Relaxed structures from a DFT study of the etch step CF3I(g) → CF3 (on 1 O) + I (on 2 Zn) (CF3I breaking its C-I bond) on bare amorphous InGaZnO4

They can include metastable forms, forms that only their symmetry keeps from distorting, and reference structures, such as a clean host or a free molecule. Many lattices were held, and may come from another functional. Learned potentials proposed many of the starting structures, and made any amorphous part.

A slab (1 C, 3 F, 12 Ga, 6 H, 1 I, 12 In, 51 O and 12 Zn atoms), relaxed in r2SCAN+rVV10 with the first 49 atoms held:
98
Lattice="10.829 0 0 0.3179 10.7511 0 0 0 27.5" pbc="T T F"
H 6.159 1.301 6.038
H 9.985 6.903 6
O 6.706 1.677 6.732
H 1.831 8.44 6.737
O 10.09 6.826 6.95
O 8.868 9.608 7.05
H 6.772 5.285 7.134
O 2.513 8.651 7.381
H 3.297 10.146 7.561
Zn 3.717 7.121 7.902
Zn 6.086 3.032 8.03
O 6.423 4.947 7.963
O 2.601 5.678 8.016
In 7.698 0.346 8.124
Zn 0.766 6.134 8.088
Ga 9.493 8.29 8.071
O 3.888 10.652 8.162
O 5.386 7.717 8.442
O 4.489 2.702 9.114
O 0.259 7.92 9.051
O 1.716 3.176 9.243
Zn 1.709 9.127 9.236
Ga 4.83 9.322 9.173
O 7.258 2.042 9.269
In 2.622 1.39 9.402
H 9.552 5.044 9.396
O 10.501 5.272 9.447
O 6.345 10.305 9.376
O 8.415 7.617 9.45
In 3.377 4.463 9.578
In 6.727 6.307 9.645
O 9.246 10.389 9.787
O 0.994 0.127 9.881
O 3.435 8.629 10.243
In 5.629 1.426 10.6
O 8.09 4.944 10.619
O 4.987 5.459 10.582
Ga 10.218 0.599 10.681
O 9.913 2.411 10.734
Zn 8.079 2.971 10.749
In 10.23 7.105 10.838
In 7.68 9.351 10.783
In 0.573 3.853 10.89
O 3.678 0.929 11.12
O 2.184 5.177 11.183
Zn 4.381 7.154 11.381
O 6.287 7.765 11.385
O 6.467 2.804 11.964
Zn 2.419 8.977 11.968
O 6.558 0.06 12.014
O 0.612 8.406 12.005
O 10.443 5.531 12.203
O 8.827 8.288 12.188
Zn 5.691 4.553 12.29
O 1.511 2.464 12.407
Ga 8.694 5.021 12.418
O 9.989 0.275 12.535
Ga 2.928 1.255 12.813
O 3.245 7.315 12.928
Ga 7.124 7.526 13.129
Ga 10.207 9.237 13.111
In 2.365 5.398 13.231
O 7.144 5.666 13.175
O 9.011 3.418 13.264
O 2.895 10.236 13.306
In 10.657 2.034 13.606
O 4.257 4.566 13.604
In 6.414 1.155 13.695
O 4.359 1.67 13.92
O 5.813 8.416 14.263
Zn 3.911 8.507 14.352
O 8.386 7.818 14.563
O 1.222 4.684 14.824
O 6.537 2.883 14.945
Ga 4.701 3.288 14.857
O 10.693 9.571 14.9
O 1.396 1.479 14.98
Ga 8.268 3.405 14.992
Zn 1.875 10.382 15.021
O 9.403 1.981 15.343
O 7.537 10.642 15.252
Ga 7.083 8.892 15.547
Zn 9.086 0.126 15.649
O 2.538 8.723 15.696
O 8.844 4.943 15.843
Zn 0.851 8.023 15.868
Ga 8.629 6.812 16.116
In 1.977 3.042 16.203
Ga 10.735 4.973 16.162
O 3.914 3.347 16.458
O 10.487 6.787 16.5
O 7.477 7.889 17.029
O 0.421 3.696 17.318
I 10.195 0.897 18.141
F 10.788 8.767 18.535
C 10.384 9.797 19.292
F 9.142 9.573 19.684
F 0.345 9.871 20.357

A slab (1 C, 3 F, 12 Ga, 6 H, 1 I, 12 In, 51 O and 12 Zn atoms), relaxed in r2SCAN+rVV10 with the first 49 atoms held:
98
Lattice="10.829 0 0 0.3179 10.7511 0 0 0 27.5" pbc="T T F"
H 6.159 1.301 6.038
H 9.985 6.903 6
O 6.706 1.677 6.732
H 1.831 8.44 6.737
O 10.09 6.826 6.95
O 8.868 9.608 7.05
H 6.772 5.285 7.134
O 2.513 8.651 7.381
H 3.297 10.146 7.561
Zn 3.717 7.121 7.902
Zn 6.086 3.032 8.03
O 6.423 4.947 7.963
O 2.601 5.678 8.016
In 7.698 0.346 8.124
Zn 0.766 6.134 8.088
Ga 9.493 8.29 8.071
O 3.888 10.652 8.162
O 5.386 7.717 8.442
O 4.489 2.702 9.114
O 0.259 7.92 9.051
O 1.716 3.176 9.243
Zn 1.709 9.127 9.236
Ga 4.83 9.322 9.173
O 7.258 2.042 9.269
In 2.622 1.39 9.402
H 9.552 5.044 9.396
O 10.501 5.272 9.447
O 6.345 10.305 9.376
O 8.415 7.617 9.45
In 3.377 4.463 9.578
In 6.727 6.307 9.645
O 9.246 10.389 9.787
O 0.994 0.127 9.881
O 3.435 8.629 10.243
In 5.629 1.426 10.6
O 8.09 4.944 10.619
O 4.987 5.459 10.582
Ga 10.218 0.599 10.681
O 9.913 2.411 10.734
Zn 8.079 2.971 10.749
In 10.23 7.105 10.838
In 7.68 9.351 10.783
In 0.573 3.853 10.89
O 3.678 0.929 11.12
O 2.184 5.177 11.183
Zn 4.381 7.154 11.381
O 6.287 7.765 11.385
O 6.467 2.804 11.964
Zn 2.419 8.977 11.968
O 0.594 8.459 11.925
O 6.556 0.051 12.033
O 10.438 5.539 12.207
O 8.803 8.285 12.244
Zn 5.688 4.554 12.303
O 1.505 2.457 12.406
Ga 8.703 4.991 12.421
O 9.963 0.306 12.514
Ga 2.926 1.256 12.82
O 3.23 7.308 12.922
Ga 7.108 7.515 13.101
Ga 10.235 9.277 13.085
In 2.359 5.385 13.24
O 7.171 5.672 13.199
O 9.016 3.4 13.288
O 2.884 10.236 13.303
In 10.666 2.007 13.639
O 4.27 4.585 13.622
In 6.447 1.22 13.674
O 4.379 1.685 13.898
O 5.745 8.362 14.255
Zn 3.807 8.451 14.413
O 8.294 7.88 14.648
O 1.22 4.646 14.807
O 10.681 9.61 14.836
O 6.546 2.923 14.943
Ga 4.691 3.287 14.871
O 1.431 1.482 14.979
Ga 8.301 3.365 15.033
Zn 1.866 10.375 15.02
O 7.523 10.716 15.313
O 9.409 1.941 15.372
Ga 6.998 9.017 15.406
O 2.512 8.748 15.775
Zn 9.13 0.13 15.868
O 8.895 4.917 15.853
Ga 8.707 6.74 15.983
Ga 10.836 5.035 16.201
In 1.963 3.008 16.264
Zn 0.723 8.381 16.285
O 3.913 3.313 16.469
O 10.466 6.833 16.498
O 7.325 7.784 16.977
O 0.539 3.845 17.41
F 6.092 6.009 17.475
F 5.206 8 17.535
C 6.334 7.299 17.759
I 10.376 10.002 18.124
F 6.635 7.39 19.05

A slab (1 C, 3 F, 12 Ga, 6 H, 1 I, 12 In, 51 O and 12 Zn atoms), relaxed in r2SCAN+rVV10 with the first 49 atoms held:
98
Lattice="10.829 0 0 0.3179 10.7511 0 0 0 27.5" pbc="T T F"
H 6.159 1.301 6.038
H 9.985 6.903 6
O 6.706 1.677 6.732
H 1.831 8.44 6.737
O 10.09 6.826 6.95
O 8.868 9.608 7.05
H 6.772 5.285 7.134
O 2.513 8.651 7.381
H 3.297 10.146 7.561
Zn 3.717 7.121 7.902
Zn 6.086 3.032 8.03
O 6.423 4.947 7.963
O 2.601 5.678 8.016
In 7.698 0.346 8.124
Zn 0.766 6.134 8.088
Ga 9.493 8.29 8.071
O 3.888 10.652 8.162
O 5.386 7.717 8.442
O 4.489 2.702 9.114
O 0.259 7.92 9.051
O 1.716 3.176 9.243
Zn 1.709 9.127 9.236
Ga 4.83 9.322 9.173
O 7.258 2.042 9.269
In 2.622 1.39 9.402
H 9.552 5.044 9.396
O 10.501 5.272 9.447
O 6.345 10.305 9.376
O 8.415 7.617 9.45
In 3.377 4.463 9.578
In 6.727 6.307 9.645
O 9.246 10.389 9.787
O 0.994 0.127 9.881
O 3.435 8.629 10.243
In 5.629 1.426 10.6
O 8.09 4.944 10.619
O 4.987 5.459 10.582
Ga 10.218 0.599 10.681
O 9.913 2.411 10.734
Zn 8.079 2.971 10.749
In 10.23 7.105 10.838
In 7.68 9.351 10.783
In 0.573 3.853 10.89
O 3.678 0.929 11.12
O 2.184 5.177 11.183
Zn 4.381 7.154 11.381
O 6.287 7.765 11.385
O 6.467 2.804 11.964
Zn 2.419 8.977 11.968
O 6.555 0.062 12.004
O 0.608 8.425 11.978
O 10.434 5.524 12.2
O 8.825 8.295 12.199
Zn 5.68 4.551 12.295
O 1.507 2.468 12.422
Ga 8.695 4.987 12.431
O 9.986 0.302 12.535
Ga 2.932 1.266 12.813
O 3.237 7.313 12.925
Ga 7.118 7.501 13.116
Ga 10.216 9.265 13.088
In 2.363 5.387 13.235
O 7.142 5.647 13.17
O 9.026 3.408 13.333
O 2.893 10.245 13.303
O 4.259 4.57 13.62
In 6.429 1.2 13.664
In 10.67 2.031 13.656
O 4.371 1.685 13.908
O 5.799 8.368 14.273
Zn 3.9 8.502 14.35
O 8.355 7.787 14.565
O 1.213 4.694 14.827
Ga 4.706 3.286 14.875
O 10.705 9.591 14.868
O 1.421 1.503 15.011
O 6.555 2.903 14.957
Zn 1.901 10.408 15.029
Ga 8.3 3.386 15.077
O 7.53 10.651 15.171
O 9.433 1.958 15.437
Ga 7.082 8.917 15.496
Zn 9.072 0.117 15.68
O 2.55 8.745 15.707
O 8.868 4.957 15.896
Zn 0.846 8.076 15.856
Ga 8.646 6.824 16.116
Ga 10.778 5.032 16.203
In 1.972 3.062 16.263
O 3.925 3.326 16.475
O 10.489 6.848 16.518
O 7.58 8.019 17.046
O 0.533 3.864 17.415
F 0.578 0.749 17.998
I 9.307 9.853 18.232
C 10.404 0.66 18.891
F 9.806 1.829 18.985
F 0.096 0.331 20.068

A slab (1 C, 3 F, 12 Ga, 6 H, 1 I, 12 In, 51 O and 12 Zn atoms), relaxed in r2SCAN+rVV10 with the first 49 atoms held:
98
Lattice="10.829 0 0 0.3179 10.7511 0 0 0 27.5" pbc="T T F"
H 6.159 1.301 6.038
H 9.985 6.903 6
O 6.706 1.677 6.732
H 1.831 8.44 6.737
O 10.09 6.826 6.95
O 8.868 9.608 7.05
H 6.772 5.285 7.134
O 2.513 8.651 7.381
H 3.297 10.146 7.561
Zn 3.717 7.121 7.902
Zn 6.086 3.032 8.03
O 6.423 4.947 7.963
O 2.601 5.678 8.016
In 7.698 0.346 8.124
Zn 0.766 6.134 8.088
Ga 9.493 8.29 8.071
O 3.888 10.652 8.162
O 5.386 7.717 8.442
O 4.489 2.702 9.114
O 0.259 7.92 9.051
O 1.716 3.176 9.243
Zn 1.709 9.127 9.236
Ga 4.83 9.322 9.173
O 7.258 2.042 9.269
In 2.622 1.39 9.402
H 9.552 5.044 9.396
O 10.501 5.272 9.447
O 6.345 10.305 9.376
O 8.415 7.617 9.45
In 3.377 4.463 9.578
In 6.727 6.307 9.645
O 9.246 10.389 9.787
O 0.994 0.127 9.881
O 3.435 8.629 10.243
In 5.629 1.426 10.6
O 8.09 4.944 10.619
O 4.987 5.459 10.582
Ga 10.218 0.599 10.681
O 9.913 2.411 10.734
Zn 8.079 2.971 10.749
In 10.23 7.105 10.838
In 7.68 9.351 10.783
In 0.573 3.853 10.89
O 3.678 0.929 11.12
O 2.184 5.177 11.183
Zn 4.381 7.154 11.381
O 6.287 7.765 11.385
O 6.467 2.804 11.964
Zn 2.419 8.977 11.968
O 6.545 0.055 12.019
O 0.608 8.407 11.977
O 10.442 5.525 12.202
O 8.825 8.29 12.197
Zn 5.701 4.561 12.276
Ga 8.702 4.994 12.431
O 9.968 0.3 12.538
O 1.502 2.559 12.471
Ga 2.894 1.305 12.776
O 3.205 7.289 12.913
Ga 7.122 7.513 13.132
Ga 10.224 9.252 13.074
In 2.315 5.359 13.227
O 7.151 5.652 13.174
O 2.68 10.358 13.21
O 9.026 3.407 13.316
O 4.25 4.591 13.574
In 6.35 1.143 13.7
In 10.665 2.029 13.665
O 4.306 1.691 13.93
O 5.76 8.333 14.257
Zn 3.9 8.151 14.513
O 8.333 7.826 14.589
Ga 4.693 3.317 14.822
O 1.177 4.694 14.835
O 6.517 2.875 14.944
O 10.652 9.582 14.879
Ga 8.264 3.369 15.04
Zn 1.921 10.395 14.992
O 1.36 1.489 15.087
O 7.398 10.601 15.27
Zn 8.959 0.075 15.43
O 9.356 1.906 15.39
O 2.464 8.695 15.627
Ga 6.971 8.837 15.583
Zn 0.769 8.034 15.826
O 8.842 4.92 15.869
Ga 8.564 6.78 16.119
Ga 10.736 5.029 16.221
In 1.94 3.08 16.252
O 3.889 3.511 16.413
O 10.416 6.836 16.527
O 7.378 7.805 17.037
F 4.846 9.089 17.15
I 4.191 6.169 17.184
O 0.507 3.858 17.424
C 4.391 8.164 18.047
F 3.21 8.606 18.482
F 5.232 8.151 19.067

A slab (1 C, 3 F, 12 Ga, 6 H, 1 I, 12 In, 51 O and 12 Zn atoms), relaxed in r2SCAN+rVV10 with the first 49 atoms held:
98
Lattice="10.829 0 0 0.3179 10.7511 0 0 0 27.5" pbc="T T F"
H 6.159 1.301 6.038
H 9.985 6.903 6
O 6.706 1.677 6.732
H 1.831 8.44 6.737
O 10.09 6.826 6.95
O 8.868 9.608 7.05
H 6.772 5.285 7.134
O 2.513 8.651 7.381
H 3.297 10.146 7.561
Zn 3.717 7.121 7.902
Zn 6.086 3.032 8.03
O 6.423 4.947 7.963
O 2.601 5.678 8.016
In 7.698 0.346 8.124
Zn 0.766 6.134 8.088
Ga 9.493 8.29 8.071
O 3.888 10.652 8.162
O 5.386 7.717 8.442
O 4.489 2.702 9.114
O 0.259 7.92 9.051
O 1.716 3.176 9.243
Zn 1.709 9.127 9.236
Ga 4.83 9.322 9.173
O 7.258 2.042 9.269
In 2.622 1.39 9.402
H 9.552 5.044 9.396
O 10.501 5.272 9.447
O 6.345 10.305 9.376
O 8.415 7.617 9.45
In 3.377 4.463 9.578
In 6.727 6.307 9.645
O 9.246 10.389 9.787
O 0.994 0.127 9.881
O 3.435 8.629 10.243
In 5.629 1.426 10.6
O 8.09 4.944 10.619
O 4.987 5.459 10.582
Ga 10.218 0.599 10.681
O 9.913 2.411 10.734
Zn 8.079 2.971 10.749
In 10.23 7.105 10.838
In 7.68 9.351 10.783
In 0.573 3.853 10.89
O 3.678 0.929 11.12
O 2.184 5.177 11.183
Zn 4.381 7.154 11.381
O 6.287 7.765 11.385
O 6.467 2.804 11.964
Zn 2.419 8.977 11.968
O 6.56 0.06 12.015
O 0.612 8.406 12
O 10.443 5.53 12.203
O 8.828 8.287 12.188
Zn 5.691 4.553 12.291
O 1.511 2.469 12.409
Ga 8.695 5.018 12.419
O 9.988 0.275 12.535
Ga 2.926 1.257 12.812
O 3.242 7.314 12.925
Ga 7.127 7.526 13.127
Ga 10.211 9.235 13.108
In 2.362 5.399 13.231
O 7.145 5.666 13.175
O 9.013 3.416 13.269
O 2.889 10.24 13.303
In 10.656 2.032 13.607
O 4.255 4.567 13.605
In 6.413 1.153 13.698
O 4.359 1.671 13.919
O 5.81 8.42 14.251
Zn 3.911 8.497 14.353
O 8.383 7.822 14.565
O 1.223 4.705 14.835
O 6.537 2.883 14.946
Ga 4.7 3.288 14.857
O 10.699 9.566 14.896
O 1.398 1.482 14.977
Ga 8.27 3.4 14.998
Zn 1.88 10.383 15.022
O 9.4 1.973 15.349
O 7.531 10.639 15.26
Ga 7.069 8.888 15.546
Zn 9.086 0.116 15.631
O 2.541 8.72 15.69
O 8.845 4.943 15.843
Zn 0.854 8.019 15.872
Ga 8.611 6.807 16.115
In 1.971 3.049 16.203
Ga 10.734 4.99 16.174
O 3.91 3.344 16.457
O 10.47 6.805 16.519
O 7.428 7.859 17.018
O 0.419 3.707 17.322
I 10.295 0.816 18.116
F 0.878 8.892 18.478
F 9.596 8.953 18.954
C 10.737 9.609 19.073
F 11.044 9.739 20.355
